Relaxed surfaces of VCu3S4 (P-43m)

Miller indices refer to the conventional cell with roughly a = 5.4 Å. A slab's termination, or an adsorbate's site, needn't be the most stable one. Unless it was free, the lattice is the bulk crystal's, which may come from another functional.

A (100) slab (18 Cu, 24 S and 6 V atoms), relaxed in r2SCAN+rVV10:
48
Lattice="7.5476 0 0 0 7.5476 0 0 0 30.5709" pbc="T T F"
Cu 0 0 7.525
S 0 1.832 8.685
S 3.774 1.99 8.653
S 3.774 5.557 8.653
S 0 5.715 8.685
Cu 1.922 1.862 9.949
Cu 5.625 1.862 9.949
V 3.774 3.774 9.889
Cu 1.922 5.685 9.949
Cu 5.625 5.685 9.949
V 0 0 10.001
S 1.803 0 11.247
S 5.745 0 11.247
S 1.973 3.774 11.198
S 5.575 3.774 11.198
Cu 0 0 12.641
Cu 3.774 3.774 12.59
S 0 1.802 14.026
S 3.774 1.972 13.996
S 3.774 5.576 13.996
S 0 5.746 14.026
V 0 0 15.304
Cu 1.896 1.878 15.285
Cu 5.651 1.878 15.285
V 3.774 3.774 15.267
Cu 1.896 5.67 15.285
Cu 5.651 5.67 15.285
S 1.972 3.774 16.544
S 5.575 3.774 16.544
S 1.802 0 16.575
S 5.746 0 16.575
Cu 3.774 3.774 17.929
Cu 0 0 17.981
S 3.774 1.971 19.324
S 3.774 5.576 19.324
S 0 1.801 19.373
S 0 5.747 19.373
Cu 1.912 1.851 20.622
Cu 5.636 1.851 20.622
V 3.774 3.774 20.57
Cu 1.912 5.696 20.622
Cu 5.636 5.696 20.622
V 0 0 20.682
S 1.783 0 21.917
S 5.764 0 21.917
S 1.941 3.774 21.885
S 5.606 3.774 21.885
Cu 3.774 3.774 23.046

A (100) slab (9 Cu, 12 S and 3 V atoms), relaxed in r2SCAN+rVV10 with the first 8 atoms held:
24
Lattice="5.337 0 0 0 5.337 0 0 0 29.1765" pbc="T T F"
S 4.063 1.274 12.617
S 1.274 4.063 12.617
V 0 0 13.891
Cu 2.668 0 13.891
Cu 0 2.668 13.891
S 1.274 1.274 15.165
S 4.063 4.063 15.165
Cu 0 0 16.56
S 4.094 1.243 7.301
S 1.243 4.094 7.301
V 0 0 8.545
Cu 2.668 0 8.545
Cu 0 2.668 8.545
S 1.277 1.277 9.84
S 4.06 4.06 9.84
Cu 0 0 11.223
S 4.062 1.275 17.969
S 1.275 4.062 17.969
V 0 0 19.213
Cu 2.668 0 19.261
Cu 0 2.668 19.261
S 1.295 1.295 20.566
S 4.042 4.042 20.566
Cu 0 0 21.722

A (111) slab (12 Cu, 16 S and 4 V atoms), relaxed in r2SCAN+rVV10 with the first 16 atoms held:
32
Lattice="7.5476 0 0 3.7738 6.5364 0 0 0 25.3445" pbc="T T F"
Cu 3.774 0 10.361
Cu 1.887 3.268 10.361
Cu 5.661 3.268 10.361
S 7.548 4.358 11.027
S 1.972 1.139 11.166
S 5.576 1.139 11.166
S 3.774 4.259 11.166
V 3.774 2.179 11.902
Cu 1.887 1.089 13.443
Cu 5.661 1.089 13.443
Cu 3.774 4.358 13.443
S 3.774 2.179 14.109
S 7.548 2.081 14.248
S 5.576 5.496 14.248
S 9.52 5.496 14.248
V 0 0 14.983
S 0 0 6.9
Cu 7.548 2.041 7.615
Cu 5.541 5.516 7.615
Cu 9.554 5.516 7.615
S 5.743 3.316 8.075
S 9.352 3.316 8.075
S 7.548 6.441 8.075
V 7.548 4.358 8.809
Cu 7.548 2.196 16.523
Cu 5.676 5.438 16.523
Cu 9.419 5.438 16.523
S 0 0 17.186
S 5.784 3.34 17.408
S 9.311 3.34 17.408
S 7.548 6.393 17.408
V 7.548 4.358 18.046

A (211) slab (15 Cu, 20 S and 5 V atoms), relaxed in r2SCAN+rVV10 with the first 16 atoms held:
40
Lattice="7.5476 0 0 0 9.2439 0 0 0 24.3646" pbc="T T F"
S 3.774 5.427 10.45
V 0 3.081 10.548
S 0 5.288 10.548
Cu 3.774 7.703 10.548
Cu 1.887 1.541 11.638
Cu 5.661 1.541 11.638
S 1.972 8.508 11.687
S 5.576 8.508 11.687
S 0 2.346 12.629
V 3.774 0 12.727
S 3.774 2.207 12.727
Cu 0 4.622 12.727
Cu 1.887 7.703 13.816
Cu 5.661 7.703 13.816
S 1.802 5.427 13.866
S 5.746 5.427 13.866
S 0 8.937 7.134
S 1.958 5.571 7.361
S 5.59 5.571 7.361
Cu 1.724 7.764 7.7
Cu 5.824 7.764 7.7
V 3.774 6.204 8.351
S 3.774 8.424 8.405
Cu 0 1.261 8.636
Cu 1.875 4.644 9.424
Cu 5.673 4.644 9.424
S 1.782 2.329 9.495
S 5.766 2.329 9.495
S 3.774 8.512 14.816
Cu 3.774 1.563 14.914
V 0 6.154 14.882
S 0 8.42 14.869
Cu 1.901 4.631 16.001
Cu 5.647 4.631 16.001
S 1.998 2.342 16.138
S 5.55 2.342 16.138
Cu 0 7.619 16.883
S 0 5.443 17.022
V 3.774 3.099 17.06
S 3.774 5.241 17.161

A (211) slab (15 Cu, 20 S and 5 V atoms), relaxed in r2SCAN+rVV10 with the first 16 atoms held:
40
Lattice="7.5476 0 0 0 9.2439 0 0 0 24.3646" pbc="T T F"
S 3.774 5.427 10.45
V 0 3.081 10.548
S 0 5.288 10.548
Cu 3.774 7.703 10.548
Cu 1.887 1.541 11.638
Cu 5.661 1.541 11.638
S 1.972 8.508 11.687
S 5.576 8.508 11.687
S 0 2.346 12.629
V 3.774 0 12.727
S 3.774 2.207 12.727
Cu 0 4.622 12.727
Cu 1.887 7.703 13.816
Cu 5.661 7.703 13.816
S 1.802 5.427 13.866
S 5.746 5.427 13.866
S 0 8.961 7.204
S 1.97 5.494 7.354
S 5.577 5.494 7.354
Cu 1.679 7.669 7.676
Cu 5.869 7.669 7.676
V 3.774 6.165 8.339
S 3.774 8.381 8.359
Cu 0 1.325 8.631
Cu 1.879 4.632 9.44
Cu 5.669 4.632 9.44
S 1.788 2.33 9.501
S 5.76 2.33 9.501
S 3.774 8.512 14.815
Cu 3.774 1.562 14.915
V 0 6.155 14.881
S 0 8.42 14.869
Cu 1.901 4.631 16.001
Cu 5.647 4.631 16.001
S 1.997 2.342 16.138
S 5.551 2.342 16.138
Cu 0 7.619 16.882
S 0 5.444 17.022
V 3.774 3.1 17.059
S 3.774 5.243 17.162

A (311) slab (21 Cu, 28 S and 7 V atoms), relaxed in r2SCAN+rVV10 with the first 21 atoms held:
56
Lattice="7.5476 0 0 3.7738 12.5163 0 0 0 25.7515" pbc="T T F"
Cu 3.774 0 10.846
Cu 1.887 6.258 10.846
Cu 5.661 6.258 10.846
V 7.548 4.551 11.651
S 7.548 6.724 12.035
S 3.774 6.878 11.962
S 1.972 0.595 12.107
S 5.576 0.595 12.107
Cu 1.887 2.845 12.455
Cu 5.661 2.845 12.455
Cu 3.774 9.103 12.455
V 3.774 1.138 13.26
S 3.774 3.311 13.644
S 7.548 3.465 13.572
S 5.576 9.697 13.717
S 9.52 9.697 13.717
Cu 7.548 5.689 14.064
Cu 5.661 11.947 14.064
Cu 9.434 11.947 14.064
V 3.774 10.241 14.869
S 3.774 0.051 15.181
S 5.728 10.977 7.317
S 9.367 10.977 7.317
S 7.548 1.831 7.709
Cu 3.774 6.926 7.832
Cu 1.73 0.557 8.024
Cu 5.817 0.557 8.024
V 7.548 11.436 8.405
S 3.774 1.096 8.854
S 5.607 7.453 8.88
S 9.488 7.453 8.88
Cu 5.637 9.736 9.209
Cu 9.458 9.736 9.209
Cu 7.548 3.123 9.445
V 3.774 7.999 10.066
S 7.548 10.297 10.337
S 3.774 10.154 10.443
S 1.786 3.983 10.483
S 5.761 3.983 10.483
S 3.774 12.467 15.25
S 5.745 6.292 15.339
S 9.35 6.292 15.339
Cu 3.774 2.283 15.68
Cu 5.69 8.556 15.682
Cu 9.405 8.556 15.682
V 7.548 6.835 16.524
S 3.774 9.15 16.828
S 7.548 8.977 16.906
S 2.005 2.82 17.015
S 5.543 2.82 17.015
Cu 3.774 11.315 17.095
Cu 1.873 5.082 17.285
Cu 5.674 5.082 17.285
V 3.774 3.401 18.062
S 7.548 5.75 18.389
S 3.774 5.478 18.499
